Relaxed surfaces of KGeP (R3m)

Miller indices refer to the conventional cell with roughly a = 3.7 Å, c = 18.7 Å. A slab's termination, or an adsorbate's site, needn't be the most stable one. Unless it was free, the lattice is the bulk crystal's, which may come from another functional.

A (11-20) slab (4 Ge, 4 K and 4 P atoms), relaxed in RPBE:
12
Lattice="6.6202 0 0 2.2067 6.4236 0 0 0 21.2933" pbc="T T F"
K 6.525 0.135 7.282
P 2.141 2.4 7.863
Ge 7.051 3.85 8.452
P 5.459 2.472 9.579
Ge 3.247 3.636 9.629
K 5.353 6.418 9.756
K 8.663 6.418 11.538
P 2.149 2.472 11.714
Ge 6.557 3.636 11.664
Ge 3.74 3.85 12.841
P 5.452 2.4 13.43
K 3.215 0.135 14.012

A (11-20) slab with H added as an adsorbate (4 Ge, 1 H, 4 K and 4 P atoms, net moment 1 μB), relaxed in RPBE with the first 6 atoms held:
13
Lattice="6.6202 0 0 2.2067 6.4236 0 0 0 21.2933" pbc="T T F"
K 6.525 0.135 6.032
P 2.141 2.4 6.613
Ge 7.051 3.85 7.202
P 5.459 2.472 8.329
Ge 3.247 3.636 8.379
K 5.353 6.418 8.506
Ge 6.581 3.631 10.269
K 8.741 6.357 10.335
P 2.166 2.5 10.39
P 5.246 2.435 12.054
Ge 3.13 3.556 12.324
K 5.392 6.282 12.779
H 5.952 3.039 13.155

A (11-20) slab with H added as an adsorbate (4 Ge, 1 H, 4 K and 4 P atoms, net moment 0.1 μB), relaxed in RPBE with the first 6 atoms held:
13
Lattice="6.6202 0 0 2.2067 6.4236 0 0 0 21.2933" pbc="T T F"
K 6.525 0.135 6.032
P 2.141 2.4 6.613
Ge 7.051 3.85 7.202
P 5.459 2.472 8.329
Ge 3.247 3.636 8.379
K 5.353 6.418 8.506
Ge 6.629 3.564 10.298
P 2.22 2.51 10.354
K 8.721 6.403 10.481
Ge 3.384 3.608 12.193
P 5.609 2.782 12.287
K 5.535 6.419 12.949
H 2.823 2.733 13.424

A (11-20) slab with H added as an adsorbate (4 Ge, 1 H, 4 K and 4 P atoms), relaxed in RPBE with the first 6 atoms held:
13
Lattice="6.6202 0 0 2.2067 6.4236 0 0 0 21.2933" pbc="T T F"
K 6.525 0.135 6.032
P 2.141 2.4 6.613
Ge 7.051 3.85 7.202
P 5.459 2.472 8.329
Ge 3.247 3.636 8.379
K 5.353 6.418 8.506
K 8.663 6.302 10.191
Ge 6.498 3.625 10.312
P 2.153 2.594 10.445
H 4.665 1.298 11.573
P 5.268 2.427 12.242
Ge 3.311 3.804 12.177
K 1.827 0.851 13.271

A (11-20) slab with H added as an adsorbate (4 Ge, 1 H, 4 K and 4 P atoms, net moment 1 μB), relaxed in RPBE with the first 6 atoms held:
13
Lattice="6.6202 0 0 2.2067 6.4236 0 0 0 21.2933" pbc="T T F"
K 6.525 0.135 6.032
P 2.141 2.4 6.613
Ge 7.051 3.85 7.202
P 5.459 2.472 8.329
Ge 3.247 3.636 8.379
K 5.353 6.418 8.506
K 8.685 6.306 10.181
Ge 6.552 3.639 10.301
P 2.197 2.581 10.424
H 4.741 1.345 11.554
P 5.358 2.48 12.198
Ge 3.329 3.81 12.198
K 1.852 0.862 13.24
